Relaxed surfaces of Ga9Ti30C18O6Cs (P-62m)

Miller indices refer to the conventional cell with roughly a = 5.3 Å, c = 34.6 Å. A slab's termination, or an adsorbate's site, needn't be the most stable one. Unless it was free, the lattice is the bulk crystal's, which may come from another functional.

A (0001) slab (36 C, 2 Cs, 18 Ga, 12 O and 60 Ti atoms), relaxed in r2SCAN:
128
Lattice="5.2951 0 0 0 9.1713 0 0 0 50.9847" pbc="T T F"
Cs 0.058 0 8.496
O 3.551 0 10.722
O 0.868 1.537 10.737
O 0.868 7.634 10.737
O 3.519 3.087 10.778
O 0.861 4.586 10.785
O 3.519 6.085 10.778
Ti 4.429 4.586 11.629
Ti 1.775 3.001 11.691
Ti 1.775 6.17 11.691
Ti 1.778 0 11.808
Ti 4.403 1.489 11.784
Ti 4.403 7.682 11.784
C 5.29 0 13.048
C 2.642 1.537 13.035
C 2.642 7.634 13.035
C 0.004 3.056 13.054
C 2.644 4.586 13.07
C 0.004 6.116 13.054
Ti 3.536 3.058 14.145
Ti 0.885 4.586 14.12
Ti 3.536 6.114 14.145
Ti 3.527 0 14.192
Ti 0.884 1.521 14.175
Ti 0.884 7.65 14.175
Ga 4.415 1.531 16.347
Ga 1.761 3.061 16.337
Ga 4.408 4.586 16.334
Ga 1.761 6.11 16.337
Ga 4.415 7.64 16.347
Ga 1.773 0 16.353
Ti 3.53 0 18.542
Ti 0.882 1.529 18.542
Ti 3.528 3.058 18.541
Ti 0.881 4.586 18.542
Ti 3.528 6.114 18.541
Ti 0.882 7.642 18.542
C 0 0 19.619
C 2.647 1.529 19.619
C 5.294 3.057 19.619
C 2.646 4.586 19.619
C 5.294 6.114 19.619
C 2.647 7.642 19.619
Ti 1.764 0 20.916
Ti 4.412 1.528 20.915
Ti 1.764 3.057 20.915
Ti 4.412 4.586 20.915
Ti 1.764 6.114 20.915
Ti 4.412 7.643 20.915
C 3.529 0 22.211
C 0.882 1.529 22.211
C 3.529 3.057 22.211
C 0.881 4.586 22.211
C 3.529 6.114 22.211
C 0.882 7.643 22.211
Ti 5.294 0 23.288
Ti 2.647 1.528 23.288
Ti 5.294 3.057 23.288
Ti 2.647 4.586 23.288
Ti 5.294 6.114 23.288
Ti 2.647 7.643 23.288
Ga 1.763 0 25.493
Ga 4.411 1.529 25.492
Ga 1.763 3.057 25.492
Ga 4.411 4.586 25.492
Ga 1.763 6.114 25.492
Ga 4.411 7.643 25.492
Ti 5.294 0 27.697
Ti 2.647 1.529 27.697
Ti 5.294 3.057 27.697
Ti 2.647 4.586 27.697
Ti 5.294 6.114 27.697
Ti 2.647 7.643 27.697
C 3.529 0 28.773
C 0.881 1.529 28.774
C 3.529 3.057 28.774
C 0.882 4.586 28.774
C 3.529 6.114 28.774
C 0.881 7.643 28.774
Ti 1.764 0 30.069
Ti 4.412 1.529 30.069
Ti 1.764 3.057 30.069
Ti 4.412 4.586 30.069
Ti 1.764 6.114 30.069
Ti 4.412 7.643 30.069
C 5.294 0 31.365
C 2.646 1.528 31.366
C 0 3.057 31.366
C 2.647 4.586 31.366
C 0 6.115 31.366
C 2.646 7.643 31.366
Ti 3.528 0 32.443
Ti 0.881 1.528 32.444
Ti 3.529 3.056 32.443
Ti 0.882 4.586 32.442
Ti 3.529 6.115 32.443
Ti 0.881 7.644 32.444
Ga 4.408 1.525 34.648
Ga 1.767 3.055 34.638
Ga 4.42 4.586 34.631
Ga 1.767 6.117 34.638
Ga 4.408 7.647 34.648
Ga 1.761 0 34.651
Ti 0.888 1.528 36.84
Ti 3.531 3.065 36.81
Ti 0.88 4.586 36.793
Ti 3.531 6.107 36.81
Ti 0.888 7.643 36.84
Ti 3.532 0 36.864
C 5.291 0 37.915
C 2.651 1.53 37.931
C 5.29 3.048 37.949
C 2.642 4.586 37.936
C 5.29 6.123 37.949
C 2.651 7.641 37.931
Ti 1.755 3.096 39.201
Ti 4.425 4.586 39.176
Ti 1.755 6.075 39.201
Ti 4.422 1.585 39.294
Ti 4.422 7.587 39.294
Ti 1.782 0 39.356
O 3.508 0 40.2
O 0.871 1.499 40.206
O 3.515 3.049 40.248
O 3.515 6.123 40.248
O 0.871 7.672 40.206
O 0.904 4.586 40.262
Cs 2.705 4.586 42.489

A (11-20) slab (72 C, 4 Cs, 36 Ga, 24 O and 120 Ti atoms), relaxed in r2SCAN with the first 128 atoms held:
256
Lattice="9.1713 0 0 0 34.6047 0 0 0 29.618" pbc="T T F"
C 1.529 3.277 12.603
C 4.586 3.277 12.603
C 7.643 3.277 12.603
Ti 1.529 6.949 12.603
Ti 4.586 6.949 12.602
Ti 7.643 6.949 12.603
Ti 1.528 11.319 12.602
Ti 4.586 11.319 12.603
Ti 7.643 11.319 12.602
O 1.519 14.729 12.597
O 4.586 14.729 12.614
O 7.653 14.729 12.597
O 1.519 19.875 12.597
O 4.586 19.875 12.614
O 7.653 19.875 12.597
Ti 1.528 23.285 12.602
Ti 4.586 23.285 12.603
Ti 7.643 23.285 12.602
Ti 1.529 27.656 12.603
Ti 4.586 27.656 12.602
Ti 7.643 27.656 12.603
C 1.529 31.327 12.603
C 4.586 31.327 12.603
C 7.643 31.327 12.603
Ga 0 0 13.485
Ga 3.057 0 13.485
Ga 6.114 0 13.485
Ti 0 4.574 13.485
Ti 3.057 4.574 13.485
Ti 6.114 4.574 13.485
Ga 0 9.145 13.485
Ga 3.057 9.145 13.485
Ga 6.114 9.145 13.485
Ti 0 13.749 13.498
Ti 3.046 13.749 13.479
Ti 6.125 13.749 13.479
Ti 0 20.856 13.498
Ti 3.046 20.856 13.479
Ti 6.125 20.856 13.479
Ga 0 25.46 13.485
Ga 3.057 25.46 13.485
Ga 6.114 25.46 13.485
Ti 0 30.031 13.485
Ti 3.057 30.031 13.485
Ti 6.114 30.031 13.485
Ti 1.529 2.2 14.368
Ti 4.586 2.2 14.368
Ti 7.643 2.2 14.368
C 1.529 5.87 14.368
C 4.586 5.871 14.368
C 7.643 5.87 14.368
C 1.529 12.443 14.368
C 4.586 12.427 14.368
C 7.643 12.443 14.368
Cs 4.586 17.302 14.368
C 1.529 22.162 14.368
C 4.586 22.178 14.368
C 7.643 22.162 14.368
C 1.529 28.734 14.368
C 4.586 28.734 14.368
C 7.643 28.734 14.368
Ti 1.529 32.405 14.368
Ti 4.586 32.405 14.368
Ti 7.643 32.405 14.368
Ti 3.058 11.319 15.25
Ti 6.114 11.319 15.25
O 3.067 14.729 15.244
O 6.104 14.729 15.244
O 3.067 19.875 15.244
O 6.104 19.875 15.244
Ti 3.058 23.285 15.25
Ti 6.114 23.285 15.25
C 0 3.277 15.25
C 3.057 3.277 15.25
C 6.114 3.277 15.25
Ti 0 6.949 15.25
Ti 3.057 6.949 15.25
Ti 6.114 6.949 15.25
Ti 0 11.319 15.251
O 0 14.729 15.262
O 0 19.875 15.262
Ti 0 23.285 15.251
Ti 0 27.656 15.25
Ti 3.057 27.656 15.25
Ti 6.114 27.656 15.25
C 0 31.327 15.25
C 3.057 31.327 15.25
C 6.114 31.327 15.25
Ga 1.528 0 16.133
Ga 4.586 0 16.133
Ga 7.643 0 16.133
Ti 1.529 4.574 16.133
Ti 4.586 4.574 16.133
Ti 7.643 4.574 16.133
Ga 1.528 9.145 16.133
Ga 4.586 9.145 16.132
Ga 7.643 9.145 16.133
Ti 1.539 13.749 16.126
Ti 4.586 13.749 16.145
Ti 7.632 13.749 16.126
Ti 1.539 20.856 16.126
Ti 4.586 20.856 16.145
Ti 7.632 20.856 16.126
Ga 1.528 25.46 16.133
Ga 4.586 25.46 16.132
Ga 7.643 25.46 16.133
Ti 1.529 30.031 16.133
Ti 4.586 30.031 16.133
Ti 7.643 30.031 16.133
Ti 0 2.2 17.015
Ti 3.057 2.2 17.015
Ti 6.114 2.2 17.015
C 0 5.871 17.015
C 3.057 5.87 17.015
C 6.114 5.87 17.015
C 0 12.427 17.015
C 3.057 12.443 17.015
C 6.114 12.443 17.015
Cs 0 17.302 17.015
C 0 22.178 17.015
C 3.057 22.162 17.015
C 6.114 22.162 17.015
C 0 28.734 17.015
C 3.057 28.734 17.015
C 6.114 28.734 17.015
Ti 0 32.405 17.015
Ti 3.057 32.405 17.015
Ti 6.114 32.405 17.015
Ga 0 0 8.508
Ga 3.057 0 8.508
Ga 6.114 0 8.508
Ti 1.529 2.239 9.167
Ti 4.586 2.239 9.167
Ti 7.643 2.239 9.167
Ti 1.529 32.366 9.167
Ti 4.586 32.366 9.167
Ti 7.643 32.366 9.167
Cs 4.586 17.302 9.398
C 0 3.353 9.9
C 3.057 3.353 9.9
C 6.114 3.353 9.9
C 0 31.252 9.9
C 3.057 31.252 9.9
C 6.114 31.252 9.9
O 0 14.494 10.128
O 3.071 14.505 10.109
O 6.1 14.505 10.109
O 0 20.111 10.128
O 3.071 20.1 10.109
O 6.1 20.1 10.109
Ga 1.529 0 10.846
Ga 4.586 0 10.846
Ga 7.643 0 10.846
Ti 1.529 4.559 10.939
Ti 4.586 4.559 10.939
Ti 7.643 4.559 10.939
Ti 1.529 30.045 10.939
Ti 4.586 30.045 10.939
Ti 7.643 30.045 10.939
Ti 1.536 13.804 10.956
Ti 4.586 13.799 10.974
Ti 7.636 13.804 10.956
Ti 1.536 20.801 10.956
Ti 4.586 20.806 10.974
Ti 7.636 20.801 10.956
Ti 0 2.178 11.708
Ti 3.057 2.178 11.708
Ti 6.114 2.178 11.708
C 0 5.894 11.685
C 3.057 5.894 11.685
C 6.114 5.894 11.685
Cs 0 17.302 11.703
C 0 28.71 11.685
C 3.057 28.71 11.685
C 6.114 28.71 11.685
Ti 0 32.427 11.708
Ti 3.057 32.427 11.708
Ti 6.114 32.427 11.708
C 0 12.365 11.783
C 3.058 12.375 11.785
C 6.114 12.375 11.785
C 0 22.24 11.783
C 3.058 22.23 11.785
C 6.114 22.23 11.785
C 1.529 3.252 17.934
C 4.586 3.252 17.933
C 7.643 3.252 17.934
Ti 1.529 6.966 17.913
Ti 4.586 6.966 17.912
Ti 7.643 6.966 17.913
Ti 1.532 11.254 17.904
Ti 4.586 11.258 17.907
Ti 7.64 11.254 17.904
O 4.586 14.689 17.949
O 4.586 19.915 17.949
Ti 4.586 23.346 17.907
Ti 1.532 23.351 17.904
Ti 7.64 23.351 17.904
Ti 1.529 27.638 17.913
Ti 4.586 27.639 17.912
Ti 7.643 27.638 17.913
C 1.529 31.352 17.934
C 4.586 31.352 17.933
C 7.643 31.352 17.934
O 1.513 14.712 17.951
O 7.658 14.712 17.951
O 1.513 19.892 17.951
O 7.658 19.892 17.951
Ti 0 13.624 18.619
Ti 3.054 13.653 18.616
Ti 6.118 13.653 18.616
Ti 0 20.98 18.619
Ti 3.054 20.951 18.616
Ti 6.118 20.951 18.616
Ti 0 4.584 18.678
Ti 3.057 4.584 18.678
Ti 6.114 4.584 18.678
Ti 0 30.02 18.678
Ti 3.057 30.021 18.678
Ti 6.114 30.021 18.678
Ga 0 9.122 18.773
Ga 3.06 9.123 18.772
Ga 6.111 9.123 18.772
Ga 0 25.483 18.773
Ga 3.06 25.482 18.772
Ga 6.111 25.482 18.772
C 1.528 5.788 19.72
C 4.586 5.786 19.72
C 7.643 5.788 19.72
C 1.527 12.467 19.71
C 4.586 12.473 19.712
C 7.644 12.467 19.71
C 1.527 22.138 19.71
C 4.586 22.132 19.712
C 7.644 22.138 19.71
C 1.528 28.817 19.72
C 4.586 28.818 19.72
C 7.643 28.817 19.72
Ti 0 11.36 20.434
Ti 3.058 11.373 20.432
Ti 6.113 11.373 20.432
Ti 0 23.245 20.434
Ti 3.058 23.232 20.432
Ti 6.113 23.232 20.432
Ti 0 6.898 20.456
Ti 3.057 6.896 20.456
Ti 6.114 6.896 20.456
Ti 0 27.706 20.456
Ti 3.057 27.708 20.456
Ti 6.114 27.708 20.456
Ga 1.533 9.136 21.111
Ga 4.586 9.138 21.111
Ga 7.638 9.136 21.111
Ga 1.533 25.468 21.111
Ga 4.586 25.466 21.111
Ga 7.638 25.468 21.111

A (11-21) slab (72 C, 4 Cs, 36 Ga, 24 O and 120 Ti atoms), relaxed in r2SCAN with the first 131 atoms held:
256
Lattice="9.1713 0 0 4.5857 34.7058 0 0 0 30.277" pbc="T T F"
Ti 4.586 20.457 12.433
Ti 7.632 20.459 12.415
Ti 10.711 20.459 12.415
C 3.057 12.003 12.659
C 6.114 12.003 12.659
C 9.171 11.987 12.658
C 1.529 2.797 12.84
C 4.586 2.797 12.84
C 7.643 2.797 12.84
Ga 4.586 25.049 12.772
Ga 7.643 25.049 12.772
Ga 10.7 25.049 12.772
Cs 9.171 16.848 13.03
Ti 1.529 6.457 13.12
Ti 4.586 6.457 13.12
Ti 7.643 6.457 13.12
Ti 4.586 29.607 13.121
Ti 7.643 29.607 13.121
Ti 10.7 29.607 13.121
C 3.057 21.693 13.4
C 6.114 21.693 13.4
C 9.171 21.709 13.402
Ti 1.528 10.815 13.453
Ti 4.586 10.815 13.454
Ti 7.643 10.815 13.453
Ga 4.586 34.167 13.47
Ga 7.643 34.167 13.47
Ga 10.7 34.167 13.47
O 4.586 14.214 13.725
O 7.653 14.216 13.708
O 10.69 14.216 13.708
Ti 3.057 4.022 13.819
Ti 6.114 4.022 13.819
Ti 9.171 4.022 13.819
C 6.114 28.247 13.902
C 9.171 28.246 13.902
C 12.228 28.247 13.902
O 4.586 19.345 14.117
O 7.653 19.347 14.1
O 10.69 19.347 14.1
Ga 3.057 8.58 14.168
Ga 6.114 8.58 14.168
Ga 9.171 8.58 14.167
Ti 6.114 31.907 14.182
Ti 9.171 31.907 14.182
Ti 12.228 31.907 14.182
Ti 4.586 22.746 14.367
Ti 7.643 22.746 14.366
Ti 10.699 22.746 14.366
Ti 1.529 1.587 14.517
Ti 4.586 1.587 14.517
Ti 7.643 1.587 14.517
Ti 3.046 13.171 14.512
Ti 6.125 13.171 14.512
Ti 9.171 13.17 14.531
Ti 4.586 27.104 14.699
Ti 7.643 27.104 14.7
Ti 10.7 27.104 14.7
C 1.529 5.247 14.798
C 4.586 5.248 14.798
C 7.643 5.247 14.798
C 4.586 30.765 14.98
C 7.643 30.765 14.98
C 10.7 30.765 14.98
Ti 3.046 20.257 15.054
Ti 6.125 20.257 15.054
Ti 9.171 20.255 15.073
C 4.586 11.785 15.298
C 7.643 11.801 15.299
C 10.7 11.801 15.299
Ga 6.114 24.847 15.412
Ga 9.171 24.847 15.412
Ga 12.229 24.847 15.412
C 3.057 2.595 15.48
C 6.114 2.595 15.48
C 9.171 2.595 15.48
Cs 4.586 16.646 15.67
Ti 3.057 6.255 15.76
Ti 6.114 6.255 15.76
Ti 9.171 6.255 15.76
Ti 6.114 29.405 15.761
Ti 9.171 29.405 15.761
Ti 12.229 29.405 15.761
C 4.586 21.507 16.042
C 7.643 21.491 16.04
C 10.7 21.491 16.04
Ti 3.058 10.613 16.093
Ti 6.114 10.613 16.093
Ti 9.171 10.613 16.094
Ga 6.114 33.965 16.11
Ga 9.171 33.965 16.109
Ga 12.229 33.965 16.11
O 3.067 14.014 16.348
O 6.104 14.014 16.348
O 9.171 14.012 16.365
Ti 1.529 3.82 16.458
Ti 4.586 3.82 16.458
Ti 7.643 3.82 16.458
C 4.586 28.044 16.542
C 7.643 28.045 16.542
C 10.7 28.045 16.542
O 3.067 19.145 16.74
O 6.104 19.145 16.74
Ga 1.528 8.378 16.807
Ga 4.586 8.378 16.807
Ga 7.643 8.378 16.807
O 9.171 19.143 16.757
Ti 4.586 31.705 16.822
Ti 7.643 31.705 16.822
Ti 10.7 31.705 16.822
Ti 3.058 22.544 17.006
Ti 6.114 22.544 17.006
Ti 9.171 22.544 17.007
Ti 3.057 1.385 17.157
Ti 6.114 1.385 17.157
Ti 9.171 1.385 17.157
Ti 4.586 12.968 17.171
Ti 7.632 12.969 17.152
Ti 10.711 12.969 17.152
Ti 6.114 26.902 17.339
Ti 9.171 26.902 17.339
Ti 12.228 26.902 17.339
C 3.057 5.045 17.437
C 6.114 5.045 17.437
C 9.171 5.046 17.437
C 6.114 30.563 17.619
C 9.171 30.563 17.619
C 12.228 30.563 17.619
Ti 4.586 20.053 17.713
Ti 7.632 20.055 17.694
Ti 10.711 20.055 17.694
Ga 4.586 34.562 8.504
Ga 7.643 34.562 8.504
Ga 10.7 34.562 8.504
O 7.638 20.104 8.92
O 10.704 20.104 8.92
O 4.586 19.975 8.967
Ti 6.114 32.284 8.986
Ti 9.171 32.284 8.986
Ti 12.228 32.284 8.986
Ti 1.529 2.031 9.334
Ti 4.586 2.031 9.334
Ti 7.643 2.031 9.334
C 4.586 31.118 9.631
C 7.643 31.118 9.631
C 10.7 31.118 9.631
Ti 9.171 20.571 9.848
Ti 3.061 20.582 9.85
Ti 6.111 20.582 9.85
Cs 4.586 16.896 10.148
C 3.057 3.083 10.151
C 6.114 3.083 10.151
C 9.171 3.083 10.151
Ti 6.114 29.834 10.565
Ti 9.171 29.834 10.565
Ti 12.228 29.834 10.565
C 4.586 21.947 10.815
C 7.642 21.949 10.841
C 10.701 21.949 10.841
Ga 6.114 34.372 10.838
Ga 9.171 34.372 10.838
Ga 12.228 34.372 10.838
O 3.071 14.235 11.184
O 6.101 14.235 11.184
O 9.171 14.232 11.219
C 4.586 28.448 11.199
C 7.643 28.448 11.2
C 10.7 28.448 11.2
Ti 1.529 4.204 11.28
Ti 4.586 4.204 11.28
Ti 7.643 4.204 11.28
O 3.058 19.513 11.375
O 6.113 19.513 11.375
O 9.171 19.521 11.392
Ti 4.586 32.133 11.533
Ti 7.643 32.133 11.533
Ti 10.7 32.133 11.533
Ti 3.059 22.912 11.697
Ti 6.112 22.912 11.697
Ti 9.171 22.913 11.702
Ti 3.057 1.77 11.863
Ti 6.114 1.77 11.863
Ti 9.171 1.77 11.863
Ti 4.586 13.467 12
Ti 7.635 13.464 11.981
Ti 10.708 13.464 11.981
Ti 6.114 27.338 12.02
Ti 9.171 27.338 12.02
Ti 12.228 27.338 12.02
C 3.057 5.477 12.125
C 6.114 5.477 12.125
C 9.171 5.477 12.125
C 6.114 30.955 12.329
C 9.171 30.955 12.329
C 12.228 30.955 12.329
C 3.057 11.607 17.914
C 6.114 11.607 17.914
C 9.171 11.6 17.908
Ga 4.586 24.649 18.01
Ga 7.643 24.647 18.01
Ga 10.699 24.647 18.01
Cs 9.171 16.29 18.121
C 1.529 2.366 18.154
C 4.586 2.366 18.154
C 7.643 2.366 18.154
Ti 4.586 29.194 18.292
Ti 7.643 29.194 18.292
Ti 10.7 29.194 18.292
Ti 1.529 6.071 18.413
Ti 4.586 6.071 18.413
Ti 7.643 6.071 18.413
Ti 1.53 10.357 18.723
Ti 4.586 10.359 18.728
Ti 7.641 10.357 18.723
C 3.059 21.148 18.787
C 6.113 21.148 18.787
C 9.171 21.147 18.79
Ti 3.057 3.638 18.997
Ti 6.114 3.638 18.997
Ti 9.171 3.639 18.998
O 4.586 13.788 19.03
O 7.662 13.821 19.026
O 10.681 13.821 19.026
C 6.114 27.912 19.239
C 9.171 27.912 19.239
C 12.229 27.912 19.239
Ga 3.059 8.162 19.426
Ga 6.112 8.162 19.426
Ga 9.171 8.161 19.426
Ti 4.586 22.287 19.529
Ti 7.643 22.276 19.529
Ti 10.699 22.276 19.529
Ti 3.054 12.688 19.613
Ti 6.118 12.688 19.613
Ti 9.171 12.657 19.616
Ti 4.586 26.739 19.875
Ti 7.643 26.74 19.875
Ti 10.7 26.74 19.875
C 1.528 4.762 20.127
C 4.586 4.761 20.127
C 7.643 4.762 20.127
Ga 6.117 24.449 20.341
Ga 9.171 24.448 20.337
Ga 12.226 24.449 20.341
C 1.527 11.437 20.615
C 4.586 11.441 20.617
C 7.644 11.437 20.615
Ti 3.057 5.815 20.942
Ti 6.114 5.815 20.942
Ti 9.171 5.817 20.942
Ti 3.058 10.283 21.249
Ti 6.113 10.283 21.249
Ti 9.171 10.27 21.249
Ga 1.533 8.003 21.759
Ga 4.586 8.005 21.758
Ga 7.638 8.003 21.759

A (11-22) slab (72 C, 4 Cs, 36 Ga, 24 O and 120 Ti atoms), relaxed in r2SCAN with the first 155 atoms held:
256
Lattice="9.1713 0 0 0 35.0074 0 0 0 31.3376" pbc="T T F"
Ti 1.529 0.973 12.501
Ti 4.586 0.973 12.501
Ti 7.643 0.973 12.501
Ga 1.528 24.5 12.53
Ga 4.586 24.5 12.529
Ga 7.643 24.5 12.53
C 0 30.433 12.545
C 3.057 30.433 12.545
C 6.114 30.433 12.545
O 1.519 13.626 12.646
O 7.653 13.626 12.646
O 4.586 13.624 12.663
C 0 21.122 12.906
C 3.057 21.106 12.903
C 6.114 21.106 12.903
C 1.529 4.602 13.056
C 4.586 4.602 13.056
C 7.643 4.602 13.056
Ti 1.529 29.018 13.221
Ti 4.586 29.018 13.221
Ti 7.643 29.018 13.221
Ti 0 12.521 13.388
Ti 3.046 12.524 13.369
Ti 6.125 12.524 13.369
O 1.519 18.713 13.424
O 4.586 18.711 13.441
O 7.653 18.713 13.424
C 0 1.905 13.536
C 3.057 1.905 13.536
C 6.114 1.905 13.536
Ti 1.528 22.083 13.945
Ti 4.586 22.083 13.946
Ti 7.643 22.083 13.945
C 0 27.603 13.897
C 3.057 27.603 13.897
C 6.114 27.603 13.897
Ga 1.528 33.539 13.913
Ga 4.586 33.539 13.913
Ga 7.643 33.539 13.913
C 4.586 11.082 14.048
Ti 0 5.534 14.091
Ti 3.057 5.534 14.092
Ti 6.114 5.534 14.092
C 1.529 11.098 14.05
C 7.643 11.098 14.05
Ti 3.046 19.549 14.444
Ti 6.125 19.549 14.444
Ti 0 19.546 14.463
Ti 0 31.231 14.453
Ti 3.057 31.231 14.453
Ti 6.114 31.231 14.453
Ti 1.529 3.053 14.605
Ti 4.586 3.053 14.605
Ti 7.643 3.053 14.605
Ti 1.529 26.403 14.607
Ti 4.586 26.403 14.606
Ti 7.643 26.403 14.607
Ti 0 9.854 14.753
Ti 3.058 9.854 14.752
Ti 6.114 9.854 14.752
Cs 4.586 15.902 14.785
Ti 0 0.572 15.118
Ti 3.057 0.572 15.118
Ti 6.114 0.572 15.118
Ga 0 24.099 15.146
Ga 3.057 24.099 15.147
Ga 6.114 24.099 15.147
C 1.529 30.032 15.162
C 4.586 30.032 15.162
C 7.643 30.032 15.162
Ga 1.528 7.571 15.296
Ga 4.586 7.571 15.296
Ga 7.643 7.571 15.296
O 0 13.223 15.28
O 3.067 13.226 15.263
O 6.104 13.226 15.263
C 1.529 20.705 15.52
C 4.586 20.721 15.523
C 7.643 20.705 15.52
C 0 4.201 15.673
C 3.057 4.201 15.673
C 6.114 4.201 15.673
Ti 0 28.618 15.838
Ti 3.057 28.618 15.838
Ti 6.114 28.618 15.838
Ti 1.539 12.124 15.986
Ti 4.586 12.121 16.005
Ti 7.632 12.124 15.986
O 3.067 18.313 16.041
O 6.104 18.313 16.041
O 0 18.31 16.058
C 1.529 1.504 16.153
C 4.586 1.504 16.153
C 7.643 1.504 16.153
C 1.529 27.202 16.514
C 4.586 27.202 16.514
C 7.643 27.202 16.514
Ga 0 33.139 16.53
Ga 3.057 33.139 16.53
Ga 6.114 33.139 16.53
Ti 0 21.682 16.563
Ti 3.058 21.683 16.562
Ti 6.114 21.683 16.562
Ti 1.529 5.134 16.709
Ti 4.586 5.134 16.709
Ti 7.643 5.134 16.709
C 0 10.682 16.665
C 3.057 10.698 16.667
C 6.114 10.698 16.667
Ti 1.539 19.148 17.061
Ti 4.586 19.145 17.08
Ti 7.632 19.148 17.061
Ti 1.529 30.831 17.07
Ti 4.586 30.831 17.07
Ti 7.643 30.831 17.07
Ti 0 2.652 17.222
Ti 3.057 2.652 17.222
Ti 6.114 2.652 17.222
Ti 0 26.003 17.224
Ti 3.057 26.003 17.224
Ti 6.114 26.003 17.224
Ti 1.528 9.454 17.369
Ti 4.586 9.454 17.371
Ti 7.643 9.454 17.369
Cs 0 15.501 17.402
Ti 1.529 0.172 17.735
Ti 4.586 0.172 17.735
Ti 7.643 0.172 17.735
Ga 1.528 23.699 17.764
Ga 4.586 23.699 17.764
Ga 7.643 23.699 17.764
C 0 29.632 17.779
C 3.057 29.632 17.779
C 6.114 29.632 17.779
Ga 0 7.171 17.913
Ga 3.057 7.171 17.913
Ga 6.114 7.171 17.913
O 1.519 12.825 17.88
O 4.586 12.823 17.897
O 7.653 12.825 17.88
C 0 20.321 18.14
C 3.057 20.305 18.137
C 6.114 20.305 18.137
C 1.529 3.801 18.29
C 4.586 3.801 18.29
C 7.643 3.801 18.29
Ti 1.529 28.217 18.455
Ti 4.586 28.217 18.455
Ti 7.643 28.217 18.455
Ti 0 11.72 18.622
Ti 3.046 11.723 18.603
Ti 6.125 11.723 18.603
C 0 1.104 18.77
C 3.057 1.104 18.77
C 6.114 1.104 18.77
O 4.586 19.702 8.415
O 1.532 19.769 8.393
O 7.639 19.769 8.393
Ga 1.528 34.313 8.994
Ga 4.586 34.313 8.995
Ga 7.643 34.313 8.994
Ti 0 20.201 9.338
Ti 3.06 20.198 9.342
Ti 6.112 20.198 9.342
Ti 0 32.008 9.308
Ti 3.057 32.008 9.308
Ti 6.114 32.008 9.308
C 1.529 30.797 9.862
C 4.586 30.797 9.862
C 7.643 30.797 9.862
Ti 0 1.408 9.988
Ti 3.057 1.408 9.988
Ti 6.114 1.408 9.988
C 1.529 21.541 10.383
C 4.586 21.54 10.371
C 7.643 21.541 10.383
Cs 4.586 16.38 10.72
Ti 0 29.447 10.696
Ti 3.057 29.447 10.696
Ti 6.114 29.447 10.696
O 0 19.077 10.819
O 3.064 19.06 10.814
O 6.108 19.06 10.814
C 1.529 2.398 10.881
C 4.586 2.397 10.881
C 7.643 2.398 10.881
C 1.529 28.013 11.22
C 4.586 28.013 11.22
C 7.643 28.013 11.22
Ti 3.057 22.447 11.288
Ti 6.115 22.447 11.288
Ti 0 22.451 11.289
Ga 0 33.952 11.313
Ga 3.057 33.952 11.313
Ga 6.114 33.952 11.313
Ti 1.529 31.663 11.835
Ti 4.586 31.663 11.835
Ti 7.643 31.663 11.835
Ti 1.528 19.965 11.922
Ti 4.586 19.981 11.934
Ti 7.643 19.965 11.922
Ti 0 26.842 11.95
Ti 3.057 26.842 11.95
Ti 6.114 26.842 11.95
Ti 0 3.423 12.093
Ti 3.057 3.423 12.093
Ti 6.114 3.423 12.093
Cs 0 16.178 12.261
Ti 1.53 21.283 19.069
Ti 4.586 21.289 19.065
Ti 7.641 21.283 19.069
C 0 26.871 19.234
C 3.057 26.871 19.234
C 6.114 26.871 19.234
Ti 0 4.754 19.341
Ti 3.057 4.753 19.341
Ti 6.114 4.753 19.341
C 1.527 10.297 19.261
C 4.586 10.296 19.259
C 7.644 10.297 19.261
Ti 1.528 2.288 19.734
Ti 4.586 2.288 19.734
Ti 7.643 2.288 19.734
Ti 1.529 25.634 19.763
Ti 4.586 25.633 19.761
Ti 7.642 25.634 19.763
Ti 0 8.987 19.979
Ti 3.057 8.99 19.976
Ti 6.114 8.99 19.976
Ga 0 23.343 20.089
Ga 3.058 23.343 20.092
Ga 6.114 23.343 20.092
Ga 1.531 6.752 20.517
Ga 4.586 6.753 20.518
Ga 7.641 6.752 20.517
O 0 12.375 20.544
O 3.054 12.365 20.552
O 6.117 12.365 20.552
C 0 3.31 20.948
C 3.057 3.31 20.948
C 6.114 3.31 20.948
Ti 1.53 11.247 21.04
Ti 7.641 11.247 21.04
Ti 4.586 11.254 21.033
Ti 1.529 4.297 21.844
Ti 4.586 4.297 21.844
Ti 7.642 4.297 21.844
C 0 9.91 21.947
C 3.057 9.908 21.942
C 6.115 9.908 21.942
Ti 1.529 8.722 22.494
Ti 4.586 8.724 22.493
Ti 7.643 8.722 22.494
Ga 0 6.412 22.828
Ga 3.059 6.41 22.833
Ga 6.112 6.41 22.833
